Relaxed structures from a DFT study of interstitial H near the interface of pseudomorphic Al0.25Ga0.75N on GaN(0001)

They can include metastable forms and reference structures, such as a clean host or a free molecule. Learned potentials proposed many of the starting structures, and made any amorphous part.

A periodic cell (Al20Ga140HN160, charge +1), relaxed in r2SCAN:
321
Lattice="12.7344 0 0 0 11.0283 0 0 0 25.7721" pbc="T T T"
H 3.185 6.242 0.343
N 0.004 1.832 0.705
N 3.184 1.838 0.663
N 6.364 1.832 0.705
N 9.551 1.839 0.661
N 1.59 4.608 0.714
N 4.778 4.608 0.714
N 7.957 4.593 0.709
N 11.145 4.593 0.709
N 3.183 7.222 0.661
N 6.395 7.362 0.661
N 9.551 7.36 0.703
N 12.707 7.362 0.661
N 1.597 10.082 0.698
N 4.77 10.083 0.698
N 7.963 10.112 0.705
N 11.139 10.112 0.705
Ga 1.596 0.921 1.334
Ga 4.771 0.921 1.334
Ga 7.968 0.923 1.335
Ga 11.133 0.923 1.335
Ga 3.184 3.665 1.349
Ga 6.374 3.663 1.347
Ga 9.551 3.666 1.336
Ga 12.728 3.663 1.347
Ga 7.979 6.431 1.339
Ga 11.123 6.431 1.339
Ga 6.385 9.19 1.341
Ga 9.551 9.194 1.348
Ga 12.717 9.19 1.341
Ga 1.447 6.414 1.413
Ga 4.921 6.414 1.414
Ga 3.184 9.249 1.361
N 1.596 0.908 3.286
N 4.771 0.908 3.286
N 7.961 0.917 3.289
N 11.14 0.917 3.289
N 0.001 3.669 3.296
N 3.183 3.669 3.297
N 6.366 3.67 3.296
N 9.551 3.671 3.29
N 1.577 6.429 3.321
N 4.79 6.429 3.322
N 7.958 6.43 3.292
N 11.143 6.43 3.292
N 3.184 9.163 3.277
N 6.37 9.183 3.291
N 9.551 9.186 3.297
N 12.732 9.183 3.291
Ga -0.001 1.829 3.934
Ga 3.184 1.828 3.939
Ga 6.369 1.829 3.934
Ga 9.551 1.836 3.937
Ga 7.961 4.589 3.936
Ga 11.14 4.589 3.936
Ga 3.184 7.336 3.946
Ga 9.551 7.349 3.939
Ga 1.584 10.101 3.935
Ga 4.783 10.101 3.935
Ga 7.963 10.11 3.936
Ga 11.139 10.11 3.936
Ga 1.589 4.576 3.951
Ga 4.778 4.576 3.951
Ga 6.387 7.356 3.962
Ga 12.715 7.356 3.962
N 0.002 1.832 5.883
N 3.184 1.833 5.886
N 6.366 1.832 5.883
N 9.551 1.835 5.886
N 1.592 4.59 5.893
N 4.775 4.589 5.893
N 7.959 4.591 5.886
N 11.143 4.591 5.886
N 3.184 7.346 5.887
N 6.37 7.35 5.9
N 9.551 7.348 5.888
N 12.732 7.35 5.9
N 1.595 10.102 5.881
N 4.773 10.102 5.881
N 7.959 10.106 5.886
N 11.143 10.106 5.886
Ga 1.592 0.914 6.528
Ga 4.776 0.914 6.528
Ga 7.959 0.916 6.528
Ga 11.142 0.916 6.528
Ga 3.184 3.669 6.535
Ga 6.37 3.67 6.532
Ga 9.551 3.672 6.529
Ga 12.732 3.67 6.532
Ga 1.59 6.428 6.535
Ga 4.777 6.428 6.535
Ga 7.963 6.427 6.535
Ga 11.139 6.427 6.535
Ga 3.184 9.185 6.533
Ga 6.369 9.19 6.534
Ga 9.551 9.187 6.53
Ga 12.733 9.19 6.534
N 1.592 0.915 8.477
N 4.775 0.915 8.477
N 7.959 0.917 8.478
N 11.143 0.917 8.478
N 0 3.673 8.482
N 3.184 3.673 8.481
N 6.367 3.673 8.482
N 9.551 3.674 8.478
N 1.592 6.43 8.481
N 4.775 6.43 8.481
N 7.96 6.43 8.482
N 11.142 6.43 8.482
N 0 9.189 8.481
N 3.184 9.187 8.482
N 6.367 9.189 8.481
N 9.551 9.188 8.482
Ga 0 1.833 9.121
Ga 3.184 1.834 9.119
Ga 6.367 1.833 9.121
Ga 9.551 1.836 9.117
Ga 1.593 4.592 9.122
Ga 4.775 4.592 9.122
Ga 7.961 4.592 9.122
Ga 11.141 4.593 9.122
Ga 3.184 7.348 9.124
Ga 9.551 7.349 9.123
Ga 0 7.35 9.12
Ga 6.368 7.35 9.12
Ga 1.591 10.108 9.123
Ga 4.776 10.108 9.123
Ga 7.959 10.109 9.121
Ga 11.143 10.109 9.121
N 0.001 1.834 11.072
N 3.184 1.837 11.068
N 6.367 1.834 11.073
N 9.551 1.837 11.067
N 1.594 4.596 11.074
N 4.773 4.596 11.074
N 7.961 4.595 11.074
N 11.14 4.595 11.074
N 3.184 7.349 11.075
N 9.551 7.349 11.074
N 0 7.352 11.069
N 6.367 7.352 11.069
N 1.59 10.11 11.074
N 4.777 10.11 11.074
N 7.957 10.11 11.073
N 11.145 10.11 11.073
Ga 1.593 0.919 11.714
Ga 4.774 0.919 11.714
Ga 7.961 0.92 11.713
Ga 11.141 0.92 11.713
Ga 0 3.675 11.703
Ga 3.184 3.674 11.713
Ga 6.367 3.675 11.703
Ga 9.551 3.673 11.713
Ga 1.59 6.433 11.714
Ga 4.777 6.433 11.714
Ga 7.957 6.433 11.714
Ga 11.144 6.433 11.714
Ga 0 9.188 11.714
Ga 3.184 9.19 11.704
Ga 6.367 9.188 11.714
Ga 9.551 9.19 11.702
N 0 3.677 13.648
N 6.367 3.677 13.648
N 3.183 9.191 13.649
N 9.55 9.191 13.648
N 1.623 0.938 13.672
N 4.744 0.938 13.672
N 7.99 0.938 13.671
N 11.111 0.938 13.671
N 3.183 3.642 13.672
N 9.551 3.641 13.671
N 1.561 6.452 13.672
N 4.806 6.452 13.672
N 7.928 6.452 13.671
N 11.174 6.452 13.671
N 0 9.156 13.672
N 6.367 9.156 13.672
Ga 0 1.84 14.286
Al 3.184 1.839 14.274
Ga 6.367 1.84 14.286
Al 9.551 1.839 14.274
Ga 1.591 4.596 14.287
Ga 4.776 4.596 14.287
Ga 7.959 4.596 14.286
Ga 11.143 4.596 14.286
Al 0 7.353 14.274
Ga 3.184 7.354 14.288
Al 6.367 7.353 14.274
Ga 9.551 7.354 14.286
Ga 1.592 10.111 14.287
Ga 4.775 10.11 14.287
Ga 7.959 10.111 14.286
Ga 11.142 10.111 14.286
N 3.184 1.841 16.168
N 9.551 1.841 16.168
N 0 1.877 16.243
N 6.368 1.877 16.243
N 1.561 4.58 16.244
N 4.806 4.58 16.244
N 7.928 4.58 16.243
N 11.173 4.58 16.243
N 0 7.355 16.169
N 3.184 7.391 16.245
N 6.367 7.355 16.169
N 9.551 7.391 16.243
N 1.623 10.095 16.244
N 4.744 10.095 16.244
N 7.99 10.095 16.243
N 11.111 10.094 16.243
Ga 1.598 0.927 16.843
Ga 4.77 0.927 16.843
Ga 7.965 0.926 16.844
Ga 11.136 0.925 16.843
Al -0.001 3.679 16.84
Ga 3.184 3.672 16.843
Al 6.368 3.679 16.84
Ga 9.551 3.672 16.844
Ga 1.586 6.439 16.844
Ga 4.782 6.44 16.844
Ga 7.954 6.439 16.843
Ga 11.148 6.439 16.843
Ga -0.001 9.187 16.842
Al 3.184 9.194 16.841
Ga 6.368 9.187 16.842
Al 9.551 9.193 16.84
N -0.001 3.68 18.734
N 6.368 3.68 18.734
N 3.183 9.196 18.736
N 9.55 9.194 18.733
N 1.625 0.945 18.803
N 4.743 0.945 18.803
N 7.992 0.943 18.803
N 11.109 0.942 18.803
N 3.183 3.642 18.803
N 9.551 3.642 18.803
N 1.559 6.456 18.806
N 4.808 6.457 18.806
N 7.927 6.456 18.802
N 11.175 6.456 18.802
N 6.369 9.157 18.802
N 12.733 9.157 18.802
Al 3.184 1.843 19.402
Ga 6.369 1.849 19.402
Al 9.551 1.843 19.402
Ga 12.733 1.849 19.402
Ga 1.585 4.594 19.4
Ga 4.782 4.594 19.4
Ga 7.954 4.596 19.402
Ga 11.147 4.596 19.402
Ga 3.184 7.364 19.4
Al 6.37 7.357 19.398
Ga 9.551 7.363 19.401
Al 12.732 7.357 19.398
Ga 1.593 10.114 19.396
Ga 4.774 10.113 19.396
Ga 7.966 10.111 19.401
Ga 11.136 10.111 19.401
N 3.184 1.846 21.297
N 9.551 1.843 21.294
N 6.372 7.359 21.291
N 12.73 7.359 21.291
N 6.369 1.882 21.365
N 12.733 1.882 21.365
N 1.558 4.579 21.364
N 4.809 4.579 21.364
N 7.927 4.581 21.364
N 11.175 4.581 21.364
N 3.184 7.399 21.372
N 9.551 7.396 21.364
N 1.619 10.101 21.359
N 4.748 10.101 21.359
N 7.993 10.096 21.363
N 11.108 10.096 21.363
Ga 1.575 6.438 21.944
Ga 4.792 6.439 21.944
Al 3.184 9.214 21.936
Ga 1.596 0.933 21.96
Ga 4.771 0.933 21.96
Ga 7.967 0.928 21.962
Ga 11.135 0.928 21.962
Ga 3.184 3.675 21.963
Al 6.37 3.681 21.963
Ga 9.551 3.673 21.963
Al 12.731 3.681 21.963
Ga 7.956 6.441 21.961
Ga 11.146 6.441 21.961
Ga 6.371 9.19 21.957
Al 9.551 9.195 21.963
Ga 12.731 9.19 21.957
N 3.183 9.231 23.839
N 1.626 0.949 23.924
N 4.741 0.948 23.924
N 7.994 0.944 23.923
N 11.107 0.944 23.923
N 3.184 3.647 23.931
N 9.551 3.64 23.924
N -0.001 3.683 23.863
N 6.368 3.683 23.862
N 1.555 6.464 23.916
N 4.812 6.465 23.916
N 7.924 6.457 23.923
N 11.177 6.457 23.923
N 6.368 9.155 23.922
N 9.551 9.195 23.86
N 12.733 9.155 23.922
Ga 3.183 7.405 24.372
Al 3.184 1.845 24.532
Ga 6.371 1.847 24.52
Al 9.551 1.843 24.532
Ga 12.73 1.847 24.52
Ga 1.581 4.597 24.518
Ga 4.786 4.597 24.517
Ga 7.959 4.597 24.524
Ga 11.142 4.598 24.524
Al 6.374 7.36 24.527
Ga 9.551 7.362 24.519
Al 12.727 7.36 24.527
Ga 1.583 10.121 24.509
Ga 4.784 10.121 24.509
Ga 7.966 10.114 24.521
Ga 11.135 10.114 24.521

A periodic cell (Al20Ga140HN160, charge +1), relaxed in r2SCAN:
321
Lattice="12.7344 0 0 0 11.0283 0 0 0 25.7721" pbc="T T T"
H 2.227 7.917 0.337
N 3.186 1.835 0.662
N 9.552 1.839 0.662
N 12.73 1.827 0.704
N 6.372 1.856 0.704
N 1.579 4.56 0.706
N 4.754 4.612 0.698
N 7.951 4.603 0.704
N 11.141 4.594 0.708
N 0.012 7.342 0.668
N 3.069 7.421 0.662
N 6.343 7.365 0.654
N 9.544 7.359 0.704
N 1.611 10.098 0.714
N 4.802 10.132 0.705
N 7.967 10.113 0.706
N 11.149 10.102 0.709
Ga 1.591 0.928 1.337
Ga 4.785 0.949 1.339
Ga 7.967 0.929 1.335
Ga 11.132 0.916 1.337
Ga 3.177 3.657 1.342
Ga 6.369 3.684 1.345
Ga 9.545 3.671 1.335
Ga 4.834 6.409 1.349
Ga 7.956 6.439 1.333
Ga 11.131 6.434 1.335
Ga 6.384 9.2 1.342
Ga 9.554 9.194 1.348
Ga 12.733 9.185 1.35
Ga 12.711 3.651 1.351
Ga 1.496 6.326 1.412
Ga 3.239 9.322 1.427
N 1.591 0.922 3.29
N 4.773 0.926 3.292
N 7.956 0.926 3.289
N 11.137 0.92 3.29
N 3.177 3.675 3.292
N 6.357 3.688 3.292
N 9.544 3.678 3.288
N 12.728 3.675 3.299
N 1.579 6.424 3.321
N 4.754 6.449 3.269
N 7.945 6.441 3.285
N 11.138 6.437 3.289
N 0.001 9.188 3.298
N 3.189 9.205 3.331
N 6.365 9.195 3.291
N 9.549 9.193 3.297
Ga 3.181 1.837 3.942
Ga 6.367 1.846 3.935
Ga 9.548 1.842 3.936
Ga 12.727 1.836 3.938
Ga 4.764 4.596 3.935
Ga 7.955 4.601 3.932
Ga 11.134 4.596 3.935
Ga 3.17 7.359 3.946
Ga 6.364 7.363 3.938
Ga 9.543 7.355 3.934
Ga 7.961 10.117 3.936
Ga 11.138 10.113 3.937
Ga 1.584 4.576 3.958
Ga 12.715 7.357 3.954
Ga 1.578 10.121 3.952
Ga 4.793 10.126 3.96
N 3.181 1.841 5.889
N 6.364 1.844 5.884
N 9.548 1.841 5.886
N 12.732 1.839 5.887
N 1.588 4.594 5.898
N 4.77 4.603 5.881
N 7.955 4.599 5.882
N 11.139 4.598 5.885
N 3.178 7.355 5.886
N 6.359 7.355 5.882
N 9.545 7.354 5.883
N 12.729 7.354 5.895
N 1.588 10.113 5.894
N 4.776 10.115 5.898
N 7.956 10.113 5.885
N 11.14 10.111 5.887
Ga 1.588 0.924 6.535
Ga 4.775 0.927 6.535
Ga 7.956 0.923 6.528
Ga 11.139 0.921 6.529
Ga 3.182 3.678 6.534
Ga 6.364 3.682 6.527
Ga 9.546 3.679 6.527
Ga 12.726 3.675 6.534
Ga 1.586 6.434 6.535
Ga 4.771 6.437 6.533
Ga 7.955 6.435 6.527
Ga 11.134 6.433 6.532
Ga 3.181 9.195 6.535
Ga 6.368 9.193 6.534
Ga 9.548 9.192 6.529
Ga 12.729 9.194 6.536
N 1.59 0.922 8.482
N 4.774 0.922 8.482
N 7.956 0.921 8.478
N 11.14 0.92 8.479
N 3.183 3.678 8.481
N 6.364 3.679 8.479
N 9.547 3.679 8.477
N 12.731 3.677 8.484
N 1.59 6.435 8.481
N 4.772 6.436 8.479
N 7.955 6.436 8.476
N 11.139 6.435 8.48
N 3.182 9.192 8.483
N 6.366 9.191 8.48
N 9.549 9.192 8.48
N 12.732 9.192 8.482
Ga 3.182 1.84 9.122
Ga 6.366 1.84 9.121
Ga 9.549 1.84 9.117
Ga 12.731 1.838 9.123
Ga 1.59 4.597 9.122
Ga 4.773 4.598 9.123
Ga 7.958 4.598 9.119
Ga 11.138 4.597 9.122
Ga 3.181 7.353 9.124
Ga 6.365 7.354 9.12
Ga 9.547 7.353 9.12
Ga 12.731 7.354 9.12
Ga 1.589 10.112 9.123
Ga 4.776 10.112 9.122
Ga 7.957 10.112 9.121
Ga 11.141 10.112 9.122
N -0.001 1.836 11.074
N 3.183 1.839 11.07
N 6.367 1.837 11.073
N 9.55 1.839 11.067
N 1.593 4.597 11.074
N 4.772 4.598 11.074
N 7.96 4.598 11.071
N 11.139 4.597 11.073
N -0.001 7.353 11.069
N 3.183 7.351 11.075
N 6.366 7.353 11.068
N 9.55 7.351 11.072
N 1.589 10.112 11.075
N 4.777 10.112 11.073
N 7.956 10.112 11.073
N 11.144 10.112 11.073
Ga 1.593 0.921 11.714
Ga 4.774 0.921 11.713
Ga 7.96 0.921 11.713
Ga 11.14 0.921 11.713
Ga -0.001 3.677 11.703
Ga 3.183 3.676 11.714
Ga 6.367 3.678 11.702
Ga 9.55 3.675 11.713
Ga 1.589 6.435 11.714
Ga 4.776 6.435 11.715
Ga 7.957 6.435 11.713
Ga 11.143 6.435 11.713
Ga -0.001 9.189 11.714
Ga 3.183 9.191 11.703
Ga 6.367 9.19 11.713
Ga 9.55 9.191 11.702
N 0 3.676 13.648
N 6.368 3.676 13.648
N 3.184 9.19 13.649
N 9.551 9.19 13.647
N 1.623 0.937 13.672
N 4.745 0.937 13.671
N 7.991 0.937 13.671
N 11.112 0.937 13.671
N 3.184 3.641 13.672
N 9.551 3.64 13.671
N 1.562 6.451 13.672
N 4.807 6.452 13.672
N 7.929 6.451 13.671
N 11.174 6.451 13.671
N 0.001 9.155 13.672
N 6.368 9.155 13.671
Ga 0 1.838 14.287
Al 3.185 1.838 14.274
Ga 6.369 1.838 14.286
Al 9.552 1.838 14.274
Ga 1.592 4.595 14.287
Ga 4.777 4.595 14.287
Ga 7.96 4.595 14.286
Ga 11.143 4.595 14.286
Al 0.001 7.352 14.275
Ga 3.184 7.353 14.288
Al 6.368 7.352 14.274
Ga 9.552 7.353 14.286
Ga 1.593 10.109 14.287
Ga 4.776 10.109 14.287
Ga 7.96 10.11 14.286
Ga 11.143 10.109 14.286
N 3.185 1.837 16.168
N 9.553 1.837 16.168
N 0.002 1.873 16.243
N 6.37 1.873 16.242
N 1.562 4.577 16.244
N 4.809 4.577 16.244
N 7.931 4.576 16.243
N 11.175 4.577 16.243
N 0.002 7.351 16.169
N 3.186 7.387 16.245
N 6.37 7.351 16.169
N 9.553 7.388 16.243
N 1.625 10.091 16.244
N 4.746 10.091 16.244
N 7.993 10.091 16.243
N 11.114 10.091 16.243
Ga 1.599 0.922 16.843
Ga 4.772 0.922 16.843
Ga 7.968 0.922 16.843
Ga 11.138 0.922 16.844
Al 0.001 3.675 16.84
Ga 3.185 3.668 16.842
Al 6.37 3.675 16.839
Ga 9.553 3.668 16.844
Ga 1.587 6.436 16.844
Ga 4.784 6.436 16.844
Ga 7.956 6.435 16.842
Ga 11.15 6.436 16.843
Ga 0.001 9.183 16.843
Al 3.186 9.19 16.841
Ga 6.37 9.183 16.842
Al 9.553 9.19 16.84
N 0.002 3.674 18.734
N 6.372 3.674 18.732
N 3.187 9.189 18.737
N 9.555 9.189 18.734
N 1.627 0.937 18.803
N 4.746 0.938 18.802
N 7.996 0.937 18.803
N 11.113 0.936 18.804
N 3.186 3.635 18.802
N 9.554 3.636 18.803
N 1.562 6.45 18.806
N 4.813 6.45 18.806
N 7.931 6.45 18.802
N 11.179 6.45 18.803
N 0.003 9.151 18.803
N 6.372 9.152 18.801
Ga 0.002 1.842 19.402
Al 3.187 1.835 19.401
Ga 6.372 1.842 19.401
Al 9.554 1.837 19.402
Ga 1.588 4.587 19.398
Ga 4.785 4.586 19.395
Ga 7.958 4.59 19.401
Ga 11.15 4.59 19.402
Al 0.001 7.351 19.4
Ga 3.187 7.357 19.4
Al 6.375 7.352 19.396
Ga 9.555 7.357 19.402
Ga 1.598 10.106 19.4
Ga 4.776 10.106 19.398
Ga 7.97 10.105 19.401
Ga 11.14 10.105 19.403
N 3.187 1.835 21.294
N 9.555 1.836 21.295
N 0.002 7.351 21.294
N 6.379 7.353 21.289
N 0.003 1.873 21.365
N 6.373 1.873 21.363
N 1.561 4.569 21.362
N 4.813 4.567 21.359
N 7.93 4.575 21.364
N 11.179 4.574 21.365
N 3.19 7.386 21.372
N 9.557 7.389 21.365
N 1.627 10.089 21.364
N 4.75 10.091 21.361
N 7.998 10.089 21.364
N 11.116 10.087 21.366
Ga 1.58 6.427 21.944
Ga 4.802 6.426 21.929
Al 3.19 9.198 21.948
Ga 1.601 0.922 21.961
Ga 4.775 0.923 21.96
Ga 7.971 0.921 21.962
Ga 11.139 0.919 21.963
Al 0 3.671 21.963
Ga 3.186 3.664 21.957
Al 6.374 3.671 21.961
Ga 9.554 3.666 21.963
Ga 7.962 6.434 21.96
Ga 11.151 6.433 21.962
Ga 0.004 9.181 21.964
Ga 6.375 9.184 21.958
Al 9.556 9.189 21.965
N 1.631 0.936 23.925
N 4.745 0.938 23.923
N 7.998 0.938 23.924
N 11.11 0.935 23.925
N 3.185 3.632 23.922
N 9.553 3.634 23.924
N 0.001 3.672 23.861
N 6.372 3.673 23.859
N 1.565 6.446 23.917
N 4.842 6.435 23.903
N 11.182 6.449 23.925
N 7.931 6.453 23.923
N 0.01 9.144 23.931
N 3.195 9.189 23.852
N 6.373 9.151 23.922
N 9.557 9.189 23.861
Ga 3.226 7.329 24.37
Ga -0.001 1.837 24.521
Al 3.188 1.834 24.532
Ga 6.374 1.84 24.519
Al 9.554 1.836 24.533
Ga 1.588 4.582 24.517
Ga 4.784 4.577 24.509
Ga 7.96 4.592 24.52
Ga 11.146 4.588 24.524
Al 0 7.344 24.528
Al 6.382 7.356 24.52
Ga 9.556 7.357 24.52
Ga 1.602 10.11 24.517
Ga 4.784 10.111 24.516
Ga 7.972 10.109 24.522
Ga 11.144 10.105 24.525

A periodic cell (Al20Ga140HN160, net moment 1 μB), relaxed in r2SCAN:
321
Lattice="12.7344 0 0 0 11.0283 0 0 0 25.7721" pbc="T T T"
H 7.964 8.985 0.334
N 9.544 1.815 0.649
N 3.179 1.842 0.655
N 6.367 1.816 0.694
N 12.733 1.845 0.701
N 1.587 4.595 0.702
N 4.776 4.586 0.7
N 7.954 4.594 0.703
N 11.139 4.587 0.7
N 3.18 7.353 0.704
N 6.362 7.367 0.663
N 9.549 7.368 0.71
N 12.731 7.352 0.659
N 7.959 9.967 0.652
N 1.59 10.114 0.699
N 4.74 10.119 0.7
N 11.167 10.12 0.7
Ga 1.593 0.926 1.334
Ga 4.75 0.928 1.34
Ga 11.152 0.928 1.34
Ga 7.963 0.986 1.349
Ga 0.001 3.677 1.346
Ga 3.176 3.671 1.334
Ga 6.362 3.677 1.344
Ga 9.549 3.673 1.333
Ga 1.583 6.432 1.335
Ga 4.769 6.423 1.334
Ga 7.95 6.431 1.347
Ga 11.152 6.424 1.334
Ga 0.021 9.18 1.337
Ga 3.156 9.186 1.349
Ga 6.226 9.162 1.409
Ga 9.686 9.169 1.424
N 1.591 0.917 3.288
N 4.768 0.915 3.289
N 7.958 0.894 3.268
N 11.141 0.915 3.289
N 3.18 3.671 3.286
N 6.366 3.665 3.291
N 9.546 3.663 3.284
N 12.732 3.674 3.294
N 1.587 6.432 3.288
N 4.775 6.428 3.287
N 7.954 6.43 3.294
N 11.141 6.428 3.287
N 3.179 9.186 3.297
N 6.351 9.183 3.318
N 9.561 9.186 3.328
N 12.733 9.184 3.29
Ga 0.002 1.838 3.935
Ga 3.176 1.839 3.938
Ga 6.358 1.829 3.934
Ga 9.555 1.831 3.938
Ga 1.59 4.594 3.932
Ga 4.77 4.588 3.932
Ga 7.957 4.586 3.934
Ga 11.14 4.588 3.932
Ga 3.179 7.346 3.935
Ga 9.551 7.332 3.949
Ga 12.733 7.347 3.938
Ga 1.588 10.108 3.937
Ga 7.955 10.095 3.944
Ga 6.36 7.334 3.952
Ga 4.754 10.114 3.957
Ga 11.16 10.114 3.958
N 3.18 1.835 5.887
N 6.366 1.831 5.881
N 9.545 1.831 5.883
N 12.731 1.835 5.885
N 1.589 4.593 5.884
N 4.773 4.59 5.883
N 7.956 4.59 5.884
N 11.138 4.59 5.883
N 3.181 7.348 5.886
N 6.363 7.347 5.894
N 9.547 7.346 5.893
N 12.73 7.349 5.888
N 1.588 10.107 5.888
N 4.769 10.107 5.897
N 7.955 10.104 5.886
N 11.142 10.108 5.898
Ga 1.588 0.916 6.529
Ga 4.771 0.919 6.532
Ga 7.955 0.914 6.531
Ga 11.141 0.919 6.532
Ga 3.179 3.674 6.527
Ga 6.364 3.672 6.526
Ga 9.547 3.672 6.527
Ga 12.731 3.674 6.527
Ga 1.589 6.429 6.527
Ga 4.769 6.427 6.53
Ga 7.956 6.426 6.533
Ga 11.141 6.427 6.531
Ga 0 9.185 6.534
Ga 3.177 9.185 6.533
Ga 6.362 9.186 6.533
Ga 9.549 9.186 6.533
N 1.588 0.917 8.48
N 4.773 0.918 8.481
N 7.956 0.916 8.48
N 11.139 0.918 8.482
N 3.18 3.674 8.478
N 6.364 3.673 8.48
N 9.547 3.673 8.478
N 12.731 3.674 8.481
N 1.589 6.431 8.479
N 4.771 6.43 8.481
N 7.956 6.43 8.482
N 11.14 6.43 8.481
N 3.18 9.188 8.485
N 6.364 9.188 8.482
N 9.547 9.188 8.484
N 12.732 9.188 8.483
Ga 3.18 1.837 9.117
Ga 6.364 1.835 9.12
Ga 9.547 1.836 9.118
Ga 12.732 1.836 9.12
Ga 1.59 4.594 9.118
Ga 4.771 4.593 9.119
Ga 7.957 4.592 9.119
Ga 11.138 4.593 9.119
Ga 3.18 7.348 9.12
Ga 6.363 7.349 9.118
Ga 9.548 7.348 9.12
Ga 12.732 7.349 9.118
Ga 1.587 10.108 9.121
Ga 4.773 10.108 9.12
Ga 7.955 10.107 9.121
Ga 11.141 10.108 9.12
N 3.18 1.838 11.068
N 6.364 1.835 11.074
N 9.547 1.838 11.069
N 12.731 1.835 11.073
N 1.591 4.596 11.073
N 4.77 4.596 11.073
N 7.958 4.596 11.073
N 11.136 4.596 11.073
N 3.18 7.349 11.074
N 9.547 7.349 11.074
N 6.364 7.352 11.069
N 12.731 7.351 11.069
N 1.586 10.11 11.075
N 4.774 10.11 11.074
N 7.953 10.11 11.075
N 11.141 10.11 11.074
Ga 1.59 0.92 11.711
Ga 4.77 0.92 11.711
Ga 7.957 0.92 11.712
Ga 11.137 0.92 11.711
Ga 3.18 3.674 11.71
Ga 6.363 3.676 11.7
Ga 9.547 3.674 11.711
Ga 12.731 3.676 11.699
Ga 1.587 6.433 11.711
Ga 4.773 6.433 11.711
Ga 7.954 6.433 11.711
Ga 11.14 6.433 11.711
Ga 3.18 9.19 11.7
Ga 6.363 9.188 11.712
Ga 9.547 9.19 11.701
Ga 12.731 9.188 11.711
N 6.364 3.677 13.647
N 12.731 3.677 13.646
N 3.18 9.191 13.647
N 9.547 9.191 13.648
N 1.619 0.938 13.67
N 4.741 0.938 13.671
N 7.987 0.938 13.672
N 11.108 0.938 13.671
N 3.18 3.642 13.67
N 9.547 3.641 13.671
N 1.557 6.452 13.671
N 4.803 6.452 13.671
N 7.924 6.452 13.671
N 11.17 6.452 13.671
N 6.364 9.155 13.672
N 12.731 9.155 13.671
Al 3.18 1.84 14.271
Ga 6.364 1.84 14.284
Al 9.547 1.839 14.272
Ga 12.731 1.84 14.283
Ga 1.588 4.596 14.283
Ga 4.772 4.596 14.283
Ga 7.955 4.596 14.283
Ga 11.14 4.596 14.283
Ga 3.18 7.354 14.283
Al 6.364 7.353 14.272
Ga 9.547 7.354 14.284
Al 12.731 7.353 14.271
Ga 1.589 10.111 14.283
Ga 4.771 10.11 14.284
Ga 7.956 10.11 14.284
Ga 11.139 10.11 14.284
N 3.18 1.841 16.165
N 9.547 1.841 16.166
N 6.364 1.877 16.242
N 12.731 1.877 16.24
N 1.557 4.58 16.241
N 4.802 4.58 16.241
N 7.924 4.58 16.241
N 11.17 4.58 16.241
N 3.18 7.391 16.241
N 6.363 7.355 16.166
N 9.547 7.391 16.242
N 12.731 7.355 16.165
N 1.619 10.094 16.24
N 4.741 10.094 16.242
N 7.986 10.094 16.243
N 11.108 10.094 16.242
Ga 1.594 0.925 16.84
Ga 4.765 0.926 16.839
Ga 7.961 0.926 16.84
Ga 11.134 0.926 16.839
Ga 3.179 3.672 16.84
Al 6.363 3.68 16.836
Ga 9.547 3.673 16.839
Al 12.731 3.679 16.837
Ga 1.582 6.439 16.84
Ga 4.777 6.439 16.84
Ga 7.949 6.439 16.84
Ga 11.146 6.439 16.84
Al 3.179 9.193 16.836
Ga 6.363 9.186 16.841
Al 9.547 9.193 16.837
Ga 12.731 9.186 16.84
N 6.363 3.683 18.729
N 12.731 3.681 18.729
N 3.179 9.194 18.728
N 9.547 9.194 18.732
N 1.621 0.942 18.798
N 4.737 0.943 18.797
N 7.988 0.944 18.802
N 11.107 0.943 18.797
N 3.179 3.642 18.799
N 9.547 3.644 18.798
N 1.555 6.456 18.799
N 4.804 6.457 18.799
N 7.922 6.456 18.799
N 11.173 6.457 18.799
N 6.363 9.156 18.802
N 12.732 9.155 18.798
Al 3.178 1.843 19.397
Al 9.55 1.845 19.393
Ga 12.732 1.849 19.398
Ga 6.36 1.852 19.392
Ga 1.582 4.596 19.399
Ga 4.776 4.597 19.398
Ga 7.95 4.597 19.399
Ga 11.146 4.597 19.399
Ga 3.179 7.363 19.399
Al 6.363 7.354 19.396
Ga 9.548 7.361 19.397
Al 12.731 7.356 19.398
Ga 1.593 10.11 19.398
Ga 4.763 10.111 19.395
Ga 7.961 10.111 19.396
Ga 11.136 10.111 19.395
N 3.179 1.844 21.288
N 9.553 1.849 21.284
N 6.363 7.354 21.288
N 12.731 7.357 21.289
N 6.358 1.887 21.354
N 12.732 1.882 21.358
N 1.555 4.581 21.359
N 4.803 4.582 21.359
N 7.922 4.583 21.361
N 11.173 4.582 21.36
N 3.179 7.395 21.359
N 9.548 7.393 21.358
N 1.621 10.096 21.359
N 4.734 10.097 21.355
N 7.988 10.098 21.366
N 11.11 10.097 21.355
Ga 7.961 0.946 21.928
Ga 6.352 9.184 21.941
Al 9.556 9.193 21.945
Ga 1.594 0.928 21.959
Ga 4.761 0.929 21.955
Ga 11.136 0.929 21.955
Ga 3.178 3.674 21.959
Al 6.361 3.686 21.959
Ga 9.549 3.679 21.958
Al 12.732 3.681 21.96
Ga 1.581 6.441 21.96
Ga 4.774 6.441 21.959
Ga 7.949 6.443 21.961
Ga 11.148 6.442 21.958
Al 3.177 9.194 21.959
Ga 12.733 9.187 21.958
N 9.552 9.2 23.845
N 1.623 0.944 23.918
N 4.735 0.944 23.916
N 11.105 0.944 23.917
N 7.99 0.976 23.898
N 3.179 3.64 23.918
N 9.548 3.645 23.919
N 6.363 3.686 23.855
N 12.731 3.681 23.854
N 1.553 6.457 23.919
N 4.805 6.46 23.919
N 7.92 6.464 23.925
N 11.175 6.46 23.92
N 3.179 9.194 23.854
N 6.361 9.16 23.91
N 12.731 9.153 23.918
Ga 7.957 10.157 24.372
Ga 0 1.849 24.52
Al 3.176 1.844 24.528
Al 9.556 1.85 24.517
Ga 6.352 1.856 24.508
Ga 1.585 4.597 24.521
Ga 4.771 4.598 24.518
Ga 7.952 4.6 24.52
Ga 11.146 4.598 24.519
Al -0.001 7.356 24.531
Ga 3.176 7.36 24.522
Al 6.356 7.356 24.524
Ga 9.554 7.36 24.516
Ga 1.592 10.113 24.518
Ga 4.76 10.114 24.515
Ga 11.143 10.115 24.514
